Relaxed point defects in Cd2Sn2AsP3 (C2)

Each is one defect in a periodic cell, named by the atoms that it adds and removes. Nearby atoms may have rearranged, and its site needn't be the most stable one. Unless it was free, the lattice is the bulk crystal's, which may come from another functional.

One P vacancy (As6Cd12P17Sn12, charge +3), relaxed in r2SCAN+rVV10:
47
Lattice="3.8322 -8.9104 5.3231 3.8322 8.9104 5.3231 -5.415 0 10.6541" pbc="T T T"
P 1.266 -4.435 3.973
P 1.318 1.507 3.975
Cd -0.644 -0.045 4.567
As 3.791 -7.389 5.344
Cd 1.681 -2.681 5.726
Cd 1.818 2.974 6.017
P -0.194 -1.397 6.726
Sn 4.856 -6.073 7.233
Sn 4.464 0.113 7.346
Sn 4.466 5.98 7.35
P 2.479 1.497 7.982
P 2.478 7.366 7.984
Sn 0.494 0.113 8.621
Sn 0.49 5.981 8.616
Sn 0.101 -6.073 8.736
P 5.156 -1.385 9.248
P -1.467 1.555 9.25
P -1.509 -4.324 9.274
Cd -3.355 -0.015 9.967
Cd 3.136 2.974 9.95
Cd 3.279 -2.676 10.241
As 1.174 -7.388 10.618
As 1.024 -1.473 10.597
As 1.096 4.48 10.63
Cd -0.906 2.933 11.322
Cd -0.991 -2.981 11.398
Cd 5.603 -0.032 11.41
P 3.689 -4.433 11.991
P 3.632 1.507 11.995
P -2.879 -1.414 12.051
Sn 1.678 0.007 12.633
Sn 1.692 6.022 12.607
Sn 1.722 -5.855 12.655
P -0.23 -4.448 13.309
P -0.231 1.481 13.306
P -0.23 7.463 13.307
Sn -2.181 -5.856 13.964
Sn -2.14 0.011 13.987
Sn -2.152 6.028 14.016
P 2.418 -1.415 14.57
Cd 0.529 -2.981 15.222
Cd 0.44 2.93 15.292
As -1.484 -1.472 16.021
As -1.556 4.482 15.987
Cd 2.897 -0.009 16.65
P 1.042 -4.317 17.351
P 1.007 1.557 17.367

One P vacancy (As6Cd12P17Sn12, charge -3), relaxed in r2SCAN+rVV10:
47
Lattice="3.8322 -8.9104 5.3231 3.8322 8.9104 5.3231 -5.415 0 10.6541" pbc="T T T"
P 1.348 1.448 3.958
P 1.353 -4.334 4.157
Cd -0.72 0.081 4.632
As 3.787 -1.593 5.399
As 3.802 4.519 5.375
As 3.891 -7.212 5.514
Cd 1.724 2.93 6.019
Cd 1.826 -3.079 6.684
P -0.204 -1.399 6.675
Sn 4.481 0.029 7.321
Sn 4.473 5.98 7.452
Sn 4.216 -5.628 7.723
P 2.477 1.449 7.985
P 2.48 7.434 7.981
Sn 0.743 -5.599 8.237
Sn 0.484 5.984 8.518
Sn 0.476 0.025 8.651
P -1.433 1.574 9.25
Cd 3.114 -3.09 9.277
P 5.144 -1.406 9.292
Cd -3.414 0.073 10.022
Cd 3.232 2.923 9.959
As 1.082 -7.194 10.439
As 1.168 -1.597 10.572
As 1.153 4.517 10.591
Cd -0.962 -3.058 11.246
Cd 5.676 0.079 11.327
Cd -0.89 2.982 11.351
P 3.604 -4.328 11.811
P -2.846 -1.472 12.028
P 3.617 1.451 12.024
P -2.846 4.433 12.136
Sn 1.742 -5.878 12.572
Sn 1.703 -0.029 12.606
Sn 1.701 6.035 12.668
P -0.229 -4.461 13.308
P -0.232 1.438 13.313
P -0.235 7.515 13.304
Sn -2.16 -0.035 14.015
Sn -2.169 6.034 13.952
Sn -2.194 -5.881 14.052
P 2.378 4.436 14.484
P 2.385 -1.468 14.594
Cd 0.427 2.981 15.273
Cd 0.499 -3.057 15.371
Cd 2.965 0.089 16.587
P 0.977 1.574 17.372

One P vacancy (As6Cd12P17Sn12, charge -1), relaxed in r2SCAN+rVV10:
47
Lattice="3.8322 -8.9104 5.3231 3.8322 8.9104 5.3231 -5.415 0 10.6541" pbc="T T T"
P 1.276 1.514 3.909
P 1.272 -4.46 3.968
Cd -0.733 0.079 4.61
As 3.808 4.498 5.295
As 3.78 -1.6 5.405
As 3.89 -7.147 5.59
Cd 1.79 2.89 5.989
Cd 1.637 -3.11 6.135
P -0.203 -1.422 6.685
Sn 4.463 0.025 7.329
Sn 4.442 5.963 7.355
Sn 4.337 -5.439 7.695
P 2.479 1.443 7.979
P 2.478 7.404 7.984
Sn 0.607 -5.447 8.251
Sn 0.492 0.031 8.624
Sn 0.514 5.965 8.62
P -1.444 1.536 9.238
P 5.174 -1.405 9.277
Cd 3.312 -3.024 9.9
Cd 3.169 2.885 9.972
Cd -3.436 0.097 10.069
As 1.097 -7.145 10.364
As 1.136 -1.579 10.571
As 1.154 4.496 10.671
Cd -0.981 -3.061 11.298
Cd 5.71 0.089 11.357
Cd -0.867 2.907 11.359
P 3.691 -4.452 12.001
P -2.866 -1.475 12.035
P 3.681 1.503 12.048
P -2.746 4.478 12.076
Sn 1.713 -5.918 12.578
Sn 1.774 -0.027 12.617
Sn 1.662 6.06 12.705
P -0.231 -4.481 13.31
P -0.235 1.343 13.312
P -0.231 7.599 13.304
Sn -2.12 6.056 13.912
Sn -2.17 -5.928 14.037
Sn -2.242 -0.031 14.01
P 2.284 4.477 14.538
P 2.401 -1.476 14.587
Cd 0.5 -3.047 15.327
Cd 0.406 2.905 15.263
Cd 2.99 0.11 16.538
P 0.987 1.53 17.376

One P vacancy (As6Cd12P17Sn12, charge -2, atomic moments summing to 0.5 μB), relaxed in r2SCAN+rVV10:
47
Lattice="3.8322 -8.9104 5.3231 3.8322 8.9104 5.3231 -5.415 0 10.6541" pbc="T T T"
P 1.324 1.481 3.951
P 1.34 -4.358 4.114
Cd -0.709 0.062 4.624
As 3.799 4.514 5.349
As 3.766 -1.602 5.426
As 3.875 -7.186 5.55
Cd 1.733 2.937 6.021
Cd 1.778 -3.18 6.569
P -0.175 -1.428 6.683
Sn 4.472 0.032 7.331
Sn 4.465 5.971 7.425
Sn 4.345 -5.55 7.685
P 2.478 1.46 7.984
P 2.479 7.421 7.982
Sn 0.611 -5.543 8.274
Sn 0.49 5.976 8.544
Sn 0.485 0.033 8.637
P -1.435 1.566 9.242
P 5.124 -1.427 9.286
Cd 3.165 -3.175 9.4
Cd -3.418 0.096 10.05
Cd 3.222 2.929 9.952
As 1.102 -7.181 10.408
As 1.177 -1.602 10.544
As 1.16 4.515 10.615
Cd -0.958 -3.037 11.274
Cd 5.673 0.068 11.338
Cd -0.856 2.943 11.356
P 3.616 -4.35 11.853
P -2.857 -1.467 12.035
P 3.636 1.478 12.023
P -2.761 4.475 12.101
Sn 1.735 -5.885 12.573
Sn 1.737 -0.043 12.598
Sn 1.679 6.06 12.674
P -0.229 -4.466 13.309
P -0.23 1.382 13.312
P -0.232 7.573 13.306
Sn -2.143 6.062 13.947
Sn -2.188 -5.887 14.049
Sn -2.197 -0.042 14.022
P 2.299 4.474 14.519
P 2.394 -1.466 14.588
Cd 0.488 -3.033 15.347
Cd 0.397 2.94 15.269
Cd 2.968 0.108 16.562
P 0.978 1.563 17.38

One As vacancy (As5Cd12P18Sn12, charge -3), relaxed in r2SCAN+rVV10:
47
Lattice="3.8322 -8.9104 5.3231 3.8322 8.9104 5.3231 -5.415 0 10.6541" pbc="T T T"
P 1.253 -4.371 3.917
P 1.333 1.613 3.878
Cd -0.602 0.053 4.579
As 3.832 -1.474 5.324
As 3.832 4.577 5.322
Cd 1.75 -3.022 6.041
Cd 1.807 2.977 6.009
P -0.16 -1.398 6.705
Sn 4.485 -6.127 6.919
Sn 4.421 0.073 7.327
Sn 4.441 6.076 7.385
P 2.591 -4.559 7.92
P 2.439 7.55 7.881
P 2.399 1.475 8.029
Sn 0.565 -5.86 8.576
Sn 0.547 6.052 8.618
Sn 0.369 0.079 8.692
P -1.419 -4.411 9.249
P 5.071 -1.41 9.269
P -1.696 1.478 9.345
Cd 3.171 -3.032 9.895
Cd 3.191 2.982 9.986
Cd -4.019 0.16 10.286
As 1.126 -7.361 10.649
As 1.122 -1.482 10.651
As 1.123 4.513 10.655
Cd 6.278 0.155 11.009
Cd -0.944 2.976 11.318
Cd -0.93 -3.039 11.406
P -2.822 -1.406 12.029
P 3.952 1.479 11.951
P 3.665 -4.409 12.051
Sn 1.886 0.082 12.605
Sn 1.687 -5.86 12.722
Sn 1.704 6.056 12.686
P -0.149 1.475 13.273
P -0.339 -4.558 13.379
P -0.199 7.546 13.418
Sn -2.197 6.067 13.908
Sn -2.17 0.074 13.976
Sn -2.234 -6.122 14.379
P 2.413 -1.395 14.591
Cd 0.498 -3.013 15.253
Cd 0.44 2.976 15.293
Cd 2.852 0.053 16.719
P 0.996 -4.371 17.37
P 0.918 1.613 17.422

One As vacancy (As5Cd12P18Sn12, charge -1), relaxed in r2SCAN+rVV10:
47
Lattice="3.8322 -8.9104 5.3231 3.8322 8.9104 5.3231 -5.415 0 10.6541" pbc="T T T"
P 1.369 -4.438 3.934
P 1.337 1.624 3.988
Cd -0.58 0.08 4.65
As 3.831 4.526 5.32
Cd 1.776 -3.035 6.047
Cd 1.784 3.004 6.084
P -0.122 -1.4 6.714
Sn 4.461 -6.246 7.045
Sn 4.441 0.11 7.274
Sn 4.49 5.981 7.372
P 2.609 -4.573 7.919
P 2.459 1.493 8.042
P 2.534 7.481 7.993
Sn 0.564 -5.812 8.637
Sn 0.511 6.076 8.625
Sn 0.476 0.076 8.672
P 5.122 -1.359 9.234
P -1.419 -4.351 9.263
P -1.478 1.612 9.286
Cd 3.205 -3.004 9.857
Cd 3.203 3.061 9.938
Cd -3.341 0.005 9.97
As 1.122 -1.5 10.645
As 1.124 -7.366 10.652
As 1.13 4.568 10.655
Cd 5.566 -0.036 11.342
Cd -0.968 -2.993 11.431
Cd -0.95 3.066 11.365
P 3.668 -4.345 12.033
P 3.726 1.599 12.014
P -2.885 -1.354 12.06
Sn 1.769 0.068 12.626
Sn 1.687 -5.803 12.661
Sn 1.744 6.084 12.68
P -0.213 1.489 13.256
P -0.273 7.497 13.316
P -0.364 -4.565 13.369
Sn -2.23 5.997 13.93
Sn -2.194 0.107 14.025
Sn -2.188 -6.256 14.249
P 2.376 -1.404 14.584
Cd 0.474 -3.034 15.248
Cd 0.461 3.003 15.213
As -1.582 -1.483 15.977
Cd 2.826 0.075 16.65
P 0.912 1.624 17.309
P 0.893 -4.42 17.37

One As vacancy (As5Cd12P18Sn12, charge -2, atomic moments summing to 0.5 μB), relaxed in r2SCAN+rVV10:
47
Lattice="3.8322 -8.9104 5.3231 3.8322 8.9104 5.3231 -5.415 0 10.6541" pbc="T T T"
P 1.282 -4.417 3.926
P 1.354 1.588 3.962
Cd -0.601 0.044 4.608
As 3.833 -1.49 5.324
As 3.831 4.553 5.32
Cd 1.764 -3.04 6.038
Cd 1.805 2.99 6.061
P -0.148 -1.412 6.713
Sn 4.515 -6.198 7.043
Sn 4.41 0.074 7.316
Sn 4.468 6.036 7.377
P 2.614 -4.574 7.915
P 2.496 7.542 7.889
P 2.404 1.476 8.053
Sn 0.57 -5.847 8.594
Sn 0.549 6.078 8.6
Sn 0.385 0.069 8.691
P -1.416 -4.391 9.25
P 5.107 -1.369 9.281
P -1.658 1.51 9.327
Cd 3.202 -3.022 9.883
Cd 3.174 3.001 9.996
Cd -3.914 0.235 10.226
As 1.125 -7.365 10.65
As 1.125 -1.503 10.645
As 1.125 4.565 10.656
Cd 6.154 0.22 11.083
Cd -0.928 3.001 11.309
Cd -0.957 -3.016 11.408
P 3.662 -4.389 12.047
P -2.863 -1.367 12.016
P 3.906 1.504 11.973
Sn 1.865 0.064 12.606
Sn 1.679 -5.844 12.704
Sn 1.704 6.086 12.705
P -0.156 1.472 13.246
P -0.365 -4.565 13.376
P -0.243 7.553 13.419
Sn -2.215 6.043 13.92
Sn -2.16 0.072 13.987
Sn -2.251 -6.197 14.251
P 2.403 -1.413 14.586
Cd 0.44 2.989 15.237
Cd 0.487 -3.036 15.258
Cd 2.85 0.042 16.692
P 0.895 1.589 17.336
P 0.971 -4.408 17.372

One Cd vacancy (As6Cd11P18Sn12, charge -2), relaxed in r2SCAN+rVV10:
47
Lattice="3.8322 -8.9104 5.3231 3.8322 8.9104 5.3231 -5.415 0 10.6541" pbc="T T T"
P 1.264 -4.376 3.934
P 1.025 1.382 3.931
As 3.816 -7.369 5.339
As 3.801 -1.432 5.31
As 3.777 4.503 5.351
Cd 1.712 2.867 5.911
Cd 1.646 -2.859 6.026
P -0.288 -1.234 6.531
Sn 4.478 0.067 7.334
Sn 4.439 -5.88 7.396
Sn 4.367 6.074 7.367
P 2.436 -4.421 7.939
P 2.483 1.48 7.97
P 2.534 7.548 8.241
Sn 0.487 0.021 8.573
Sn 0.561 6.042 8.597
Sn 0.544 -5.919 8.72
P -1.427 -4.411 9.267
P 5.124 -1.408 9.299
P -1.416 1.548 9.272
Cd 3.178 -2.992 9.942
Cd -3.372 0.009 9.959
Cd 3.157 2.978 9.956
As 1.501 -7.533 10.549
As 1.13 -1.435 10.645
As 1.11 4.516 10.654
Cd -0.926 -2.973 11.348
Cd -0.931 2.983 11.353
Cd 5.652 -0.06 11.476
P 3.686 -4.415 12.035
P -2.867 -1.434 12.043
P 3.694 1.555 12.045
Sn 1.738 -5.941 12.605
Sn 1.742 0.085 12.673
Sn 1.818 6.041 12.655
P -0.209 -4.479 13.307
P -0.253 1.493 13.333
P -0.211 7.419 13.299
Sn -2.209 -5.862 13.966
Sn -2.294 0.132 13.969
Sn -2.192 6.016 13.962
P 2.414 -1.416 14.597
Cd 0.459 -2.944 15.269
Cd 0.439 2.999 15.308
Cd 3.116 0.089 16.615
P 1.046 1.524 17.345
P 0.952 -4.384 17.361

One Sn vacancy (As6Cd12P18Sn11, charge -4), loosely relaxed in r2SCAN+rVV10:
47
Lattice="3.8322 -8.9104 5.3231 3.8322 8.9104 5.3231 -5.415 0 10.6541" pbc="T T T"
P 1.208 1.674 3.6
P 1.313 -4.407 3.938
Cd -0.521 0.106 4.596
As 3.748 4.54 5.288
As 3.966 -6.984 5.713
Cd 1.715 2.83 5.814
Cd 1.845 -3.08 6.164
P -0.12 -1.416 6.688
Sn 4.455 0.038 7.343
Sn 4.463 5.987 7.329
P 2.696 -4.731 7.892
P 2.474 1.513 7.948
P 2.499 7.448 7.977
Sn 0.576 -5.744 8.601
Sn 0.496 0.089 8.637
Sn 0.531 6.004 8.585
P 5.141 -1.411 9.297
P -1.454 1.554 9.296
Cd 3.158 -3.077 9.754
Cd 3.189 2.977 9.971
Cd -3.586 0.162 10.08
As 1.121 -7.369 10.611
As 1.176 -1.453 10.631
As 1.097 4.508 10.661
Cd -0.916 -2.964 11.342
Cd 5.861 0.145 11.27
Cd -1.083 3.085 11.409
P 3.687 -4.414 11.98
P -2.847 -1.423 12.044
P 3.728 1.535 12.055
Sn 1.735 -5.877 12.658
Sn 1.75 0.091 12.664
Sn 1.736 6.061 12.679
P -0.246 -4.468 13.32
P -0.274 1.448 13.294
P -0.21 7.499 13.375
Sn -2.214 5.982 13.798
Sn -2.323 0.092 14.043
Sn -2.149 -6 14.088
P 2.391 -1.46 14.577
P 2.337 4.508 14.593
Cd 0.363 2.976 15.268
Cd 0.55 -3.114 15.417
As -1.547 -1.495 15.979
Cd 2.915 0 16.663
P 0.961 1.555 17.351
P 0.693 -4.549 17.498

One Sn vacancy (As6Cd12P18Sn11, charge -3, atomic moments summing to 0.5 μB), loosely relaxed in r2SCAN+rVV10:
47
Lattice="3.8322 -8.9104 5.3231 3.8322 8.9104 5.3231 -5.415 0 10.6541" pbc="T T T"
P 1.2 1.681 3.599
P 1.278 -4.4 3.932
Cd -0.505 0.091 4.6
As 3.777 4.518 5.274
As 3.925 -6.914 5.821
Cd 1.72 2.833 5.812
Cd 1.841 -3.04 6.088
P -0.117 -1.419 6.695
Sn 4.455 5.985 7.312
Sn 4.441 0.047 7.354
P 2.666 -4.719 7.81
P 2.446 1.513 7.951
P 2.503 7.446 7.978
Sn 0.574 -5.835 8.563
Sn 0.474 0.083 8.648
Sn 0.532 6.01 8.588
P -1.444 -4.415 9.248
P 5.16 -1.408 9.297
P -1.486 1.576 9.304
Cd 3.237 -3.109 9.757
Cd 3.157 2.982 9.962
Cd -3.571 0.17 10.126
As 1.132 -7.388 10.614
As 1.18 -1.506 10.598
As 1.083 4.517 10.669
Cd -0.925 -2.978 11.333
Cd 5.861 0.138 11.283
Cd -1.085 3.089 11.42
P 3.688 -4.424 11.987
P 3.709 1.499 12.008
P -2.85 -1.412 12.051
Sn 1.742 0.047 12.646
Sn 1.713 -5.863 12.651
Sn 1.738 6.063 12.682
P -0.264 -4.456 13.333
P -0.259 1.447 13.283
P -0.199 7.529 13.403
Sn -2.19 5.986 13.804
Sn -2.314 0.112 14.04
Sn -2.175 -5.97 14.123
P 2.398 -1.456 14.582
Cd 0.408 2.956 15.27
Cd 0.555 -3.102 15.417
As -1.532 -1.471 15.972
Cd 2.909 0 16.673
P 0.966 1.556 17.391
P 0.697 -4.528 17.505

One interstitial P atom (As6Cd12P19Sn12, charge +1), loosely relaxed in r2SCAN+rVV10:
49
Lattice="3.8322 -8.9104 5.3231 3.8322 8.9104 5.3231 -5.415 0 10.6541" pbc="T T T"
P 1.244 -4.281 4.009
P 1.234 1.434 3.968
Cd -0.642 -0.174 4.655
As 3.792 -7.405 5.315
As 3.807 4.468 5.329
Cd 1.796 2.863 6.005
Cd 1.829 -2.926 6.084
P -0.111 4.444 6.644
P -0.099 -1.434 6.791
Sn 4.444 0.024 7.315
Sn 4.48 6.008 7.309
Sn 4.445 -5.969 7.382
P 2.525 -4.47 7.99
P 2.488 1.445 8
P 2.484 7.374 7.955
Sn 0.567 -5.864 8.637
Sn 0.625 5.835 8.598
Sn 0.531 0.071 8.722
P -1.366 -4.411 9.309
P 5.094 -1.406 9.274
P -1.417 1.561 9.286
Cd -3.391 0.07 9.86
Cd 3.229 2.949 9.922
Cd 3.185 -2.977 9.951
As 1.191 -7.439 10.617
As 1.189 -1.438 10.742
As 1.161 4.396 10.674
Cd -0.909 -2.912 11.343
Cd 5.59 -0.009 11.366
Cd -0.966 2.987 11.377
P -2.873 -1.399 11.937
P 3.721 1.577 12.044
Sn 1.785 -5.911 12.644
Sn 1.795 0.131 12.735
Sn 1.867 5.918 12.656
P -0.256 -4.541 13.207
P -0.169 7.327 13.201
P -0.242 1.478 13.317
Sn -2.217 0.041 13.923
Sn -2.281 5.966 14.003
Sn -2.267 -5.778 14.064
P 2.502 -1.622 14.578
Cd 0.328 -3.127 15.178
Cd 0.447 3.061 15.17
As -1.557 -1.465 15.928
P 2.314 -1.836 16.742
Cd 2.737 0.705 16.797
P 0.901 -4.442 17.37
P 0.671 1.845 17.443

One interstitial P atom (As6Cd12P19Sn12, charge -1), loosely relaxed in r2SCAN+rVV10:
49
Lattice="3.8322 -8.9104 5.3231 3.8322 8.9104 5.3231 -5.415 0 10.6541" pbc="T T T"
P 1.28 -4.446 3.909
P 1.446 1.421 3.87
Cd -0.688 0.143 4.49
As 3.609 4.48 5.326
As 3.878 -1.631 5.391
Cd 1.637 -2.943 5.94
Cd 1.633 2.839 6.021
P -0.269 -1.32 6.582
P -0.136 4.519 6.835
Sn 4.774 -5.851 7.297
Sn 4.463 0.048 7.294
Sn 4.447 5.947 7.294
P 2.459 1.402 7.971
P 2.487 7.358 8.012
P 1.58 -3.948 8.25
Sn 0.049 -5.824 8.623
Sn 0.512 -0.065 8.611
Sn 0.513 5.963 8.761
P 3.257 -5.042 9.014
P 5.418 -1.158 9.275
P -1.377 1.494 9.258
Cd 3.215 2.889 9.909
Cd -3.328 -0.005 9.987
Cd 3.765 -2.802 10.091
As 1.256 -1.793 10.438
As 1.042 -7.33 10.545
As 1.236 4.457 10.708
Cd -0.907 -3.113 11.277
Cd -0.748 2.846 11.351
Cd 5.663 0.136 11.545
P -2.818 -1.537 12
P 3.568 1.49 12.025
P -2.573 4.529 11.972
Sn 1.716 -0.155 12.504
Sn 1.75 -5.923 12.627
Sn 1.717 6.058 12.668
P -0.216 -4.512 13.31
P -0.214 1.27 13.286
P -0.207 7.508 13.29
Sn -2.112 6.036 13.933
Sn -2.192 -5.92 13.951
Sn -2.138 -0.149 13.991
P 2.426 -1.415 14.589
P 1.949 4.507 14.631
Cd 0.571 -3.025 15.243
Cd 0.115 2.868 15.235
As -1.52 -7.355 16.021
Cd 2.881 0.054 16.648
P 0.928 1.581 17.294

One interstitial P atom (As6Cd12P19Sn12, charge -3), loosely relaxed in r2SCAN+rVV10:
49
Lattice="3.8322 -8.9104 5.3231 3.8322 8.9104 5.3231 -5.415 0 10.6541" pbc="T T T"
P 1.154 1.442 3.939
P 1.28 -4.377 3.973
Cd -0.694 -0.199 4.595
As 3.738 -7.563 5.203
Cd 2.245 -2.952 5.906
Cd 1.692 3.088 5.862
P 0.319 -1.436 6.585
Sn 4.416 -6.061 7.227
Sn 4.355 0.066 7.266
Sn 4.36 5.885 7.274
P 2.446 1.595 7.823
P 2.508 -4.542 7.888
P 2.365 7.349 7.908
Sn 0.484 -5.842 8.512
Sn 0.553 0.12 8.565
Sn 0.482 5.933 8.833
P -1.438 -4.378 9.236
P 4.711 -1.393 9.225
P -1.423 1.565 9.248
Cd 2.909 -3.059 9.925
Cd -3.332 -0.152 9.89
Cd 3.28 2.835 9.885
As 1.207 -7.33 10.496
As 1.048 -1.34 10.633
As 1.282 4.311 10.692
Cd -0.96 -2.896 11.291
Cd 5.357 0.001 11.3
Cd -1.049 3.045 11.362
P 3.601 -4.326 12.076
P -2.95 -1.462 12.065
P 3.498 1.506 12.076
P -0.9 6.326 12.295
P -2.955 4.399 12.4
Sn 2.226 5.986 12.49
Sn 1.734 -5.91 12.62
P 0.631 7.815 12.809
Sn 1.743 -0.231 12.953
P -0.268 -4.492 13.224
P -0.241 1.43 13.182
Sn -2.247 -5.88 13.947
Sn -2.23 0.112 13.922
Sn -2.027 7.067 14.479
Cd 0.269 3.086 15.063
Cd 0.451 -3.536 15.45
P 2.44 -1.867 15.551
As -1.754 4.667 15.723
As -1.231 -1.393 15.786
Cd 2.823 0.457 16.529
P 0.795 1.703 17.287

One interstitial P atom (As6Cd12P19Sn12, charge -2, atomic moments summing to 0.5 μB), loosely relaxed in r2SCAN+rVV10:
49
Lattice="3.8322 -8.9104 5.3231 3.8322 8.9104 5.3231 -5.415 0 10.6541" pbc="T T T"
P 1.303 -4.342 3.927
P 1.219 1.469 3.961
Cd -0.647 -0.139 4.624
As 3.758 4.54 5.267
Cd 2.095 -2.925 5.905
Cd 1.735 2.997 5.98
P 0.243 -1.37 6.661
Sn 4.244 -6.17 7.281
Sn 4.435 0.076 7.252
Sn 4.421 6.043 7.304
P 2.471 -4.507 7.867
P 2.508 1.532 7.914
P 2.454 7.416 7.939
Sn 0.46 -5.847 8.471
Sn 0.573 0.122 8.666
Sn 0.316 6.194 8.704
P -1.435 -4.348 9.178
P 4.784 -1.407 9.254
P -1.371 1.632 9.269
Cd 3.272 2.914 9.913
Cd 2.922 -3.091 9.962
Cd -3.261 0.024 10.027
As 1.206 -7.324 10.458
As 1.328 4.545 10.521
As 1.115 -1.349 10.711
Cd -0.884 -2.934 11.242
Cd 5.463 -0.038 11.335
Cd -0.791 3.159 11.335
P 3.667 -4.385 12.042
P -2.827 -1.452 12.03
P 3.541 1.476 12.023
Sn 2.121 6.097 12.502
P -0.828 6.254 12.465
Sn 1.786 -5.921 12.575
Sn 1.806 -0.206 13.033
P -0.207 1.472 13.15
P 0.449 7.877 13.059
P -0.216 -4.501 13.183
Sn -2.218 -5.829 13.921
Sn -2.188 0.151 13.875
Sn -2.735 5.855 13.947
Cd 0.352 3.075 15.024
Cd 0.386 -3.282 15.293
As -1.7 -7.562 15.804
P 2.399 -1.87 15.842
As -1.383 -1.371 15.805
Cd 2.871 0.484 16.627
P 0.819 1.746 17.282
P 0.706 -4.715 17.387

One interstitial As atom (As7Cd12P18Sn12, charge +1), relaxed in r2SCAN+rVV10:
49
Lattice="3.8322 -8.9104 5.3231 3.8322 8.9104 5.3231 -5.415 0 10.6541" pbc="T T T"
P 1.319 -4.348 4
P 1.357 1.428 4.067
Cd -0.625 -0.08 4.668
As 3.871 -7.391 5.391
As 3.894 4.448 5.48
As 3.637 -1.404 5.654
Cd 1.796 2.975 6.068
Cd 1.661 -3.129 6.19
P -0.173 -1.449 6.77
Sn 4.543 6.029 7.394
Sn 4.358 -6.004 7.516
Sn 4.383 0.185 7.581
P 2.569 7.429 7.979
P 2.458 -4.516 8.149
P 2.398 1.591 8.115
Sn 0.573 6.047 8.535
Sn 0.47 -5.914 8.716
Sn 0.473 0.092 8.666
P -1.463 1.573 9.285
P 5.078 -1.392 9.425
Cd 3.151 -2.93 10.019
Cd -3.339 0.011 9.994
Cd 3.094 3.192 9.965
As 1.071 -7.579 10.62
As 0.983 4.596 10.644
As 1.114 -1.395 10.658
Cd -0.97 -2.916 11.197
Cd -1.075 3.075 11.337
Cd 5.616 0.066 11.434
P 3.76 1.735 11.941
P 3.671 -4.429 12.012
P -2.797 -1.403 12.071
Sn 1.804 0.3 12.484
Sn 1.785 -6.019 12.555
Sn 1.689 6.018 12.689
P -0.302 -4.687 12.944
P -0.231 1.57 13.293
P -0.257 7.411 13.408
Sn -2.21 -5.888 14.044
Sn -2.07 0.011 14.017
Cd 0.808 -2.951 14.197
Sn -2.203 6.032 14.226
P 2.593 -1.185 14.322
P 2.347 4.478 14.566
Cd 0.476 2.926 15.348
As 0.467 -2.34 16.631
Cd 2.763 -0.139 16.723
P 0.937 1.525 17.451
P 0.823 -4.4 17.667

One interstitial As atom (As7Cd12P18Sn12, charge -1), loosely relaxed in r2SCAN+rVV10:
49
Lattice="3.8322 -8.9104 5.3231 3.8322 8.9104 5.3231 -5.415 0 10.6541" pbc="T T T"
P 1.284 -4.451 3.913
P 1.455 1.42 3.861
Cd -0.694 0.151 4.471
As 3.595 4.473 5.332
As 3.881 -1.641 5.397
Cd 1.626 -2.928 5.927
Cd 1.635 2.82 6.037
P -0.288 -1.305 6.564
P -0.134 4.515 6.85
Sn 4.803 -5.86 7.26
Sn 4.464 0.046 7.295
Sn 4.446 5.937 7.296
P 2.458 1.389 7.985
P 2.484 7.346 8.014
P 1.494 -3.876 8.259
Sn 0.021 -5.808 8.634
Sn 0.503 -0.076 8.602
Sn 0.511 5.957 8.781
As 3.25 -5.068 9.069
P 5.453 -1.122 9.282
P -1.372 1.488 9.269
Cd 3.223 2.883 9.915
Cd -3.315 -0.026 9.977
Cd 3.808 -2.751 10.131
As 1.248 -1.869 10.368
As 1.029 -7.328 10.548
As 1.245 4.448 10.717
Cd -0.923 -3.128 11.294
Cd -0.733 2.834 11.365
Cd 5.667 0.158 11.579
P -2.821 -1.543 12.005
P 3.565 1.5 12.039
P -2.549 4.534 11.967
Sn 1.718 -0.184 12.465
Sn 1.748 -5.931 12.639
Sn 1.716 6.056 12.671
P -0.215 -4.517 13.323
P -0.202 1.248 13.286
P -0.211 7.5 13.283
Sn -2.114 6.032 13.94
Sn -2.19 -5.929 13.953
Sn -2.13 -0.157 13.995
P 2.431 -1.406 14.582
P 1.913 4.511 14.646
Cd 0.585 -3.019 15.243
Cd 0.089 2.857 15.229
As -1.506 -7.378 16.01
Cd 2.869 0.053 16.651
P 0.921 1.585 17.29

One interstitial As atom (As7Cd12P18Sn12, charge -3), loosely relaxed in r2SCAN+rVV10:
49
Lattice="3.8322 -8.9104 5.3231 3.8322 8.9104 5.3231 -5.415 0 10.6541" pbc="T T T"
As 2.067 2.95 2.939
P 1.376 -4.319 3.898
Cd -1.059 0.391 3.927
P 1.195 0.705 5.009
As 3.725 4.454 5.293
Cd 1.943 -2.736 5.874
Cd 1.762 2.887 6.226
P 0.234 -0.857 6.275
Sn 4.516 5.997 7.24
Sn 4.471 -0.005 7.305
Sn 3.475 -6.441 7.528
Sn -1.744 -2.561 7.488
P 2.444 7.336 7.742
P 2.123 -4.336 7.862
P 2.692 1.523 8.213
Sn 0.665 0.077 8.588
Sn 0.602 5.932 8.642
Sn 0.216 -5.73 8.735
P 5.084 -1.633 9.115
P -1.275 1.574 9.312
Cd 3.149 -3.135 9.861
Cd -3.296 0.136 10.023
Cd 3.391 3.021 10.143
As 1.186 -1.497 10.615
As 0.951 -7.333 10.663
As 1.459 4.704 10.751
Cd 5.607 -0.094 11.055
Cd -0.945 -2.915 11.327
Cd -0.449 3.037 11.307
P 3.675 -4.439 12.026
P -2.479 4.411 12.029
P -2.844 -1.316 12.09
P 3.772 1.479 12.161
Sn 1.775 -5.938 12.685
Sn 1.832 -0.034 12.682
P -0.134 1.369 13.223
P -0.175 -4.452 13.256
P -0.115 7.533 13.386
Sn -2.193 -5.841 13.816
Sn -2.026 6.029 13.869
Sn -2.325 0.294 13.996
P 2.478 -1.548 14.611
P 2.078 4.538 14.68
Cd 0.286 2.838 15.245
Cd 0.557 -3.166 15.33
As -1.656 -7.365 15.774
As -1.309 -1.421 15.839
Cd 2.864 -0.088 16.704
P 0.948 1.496 17.298
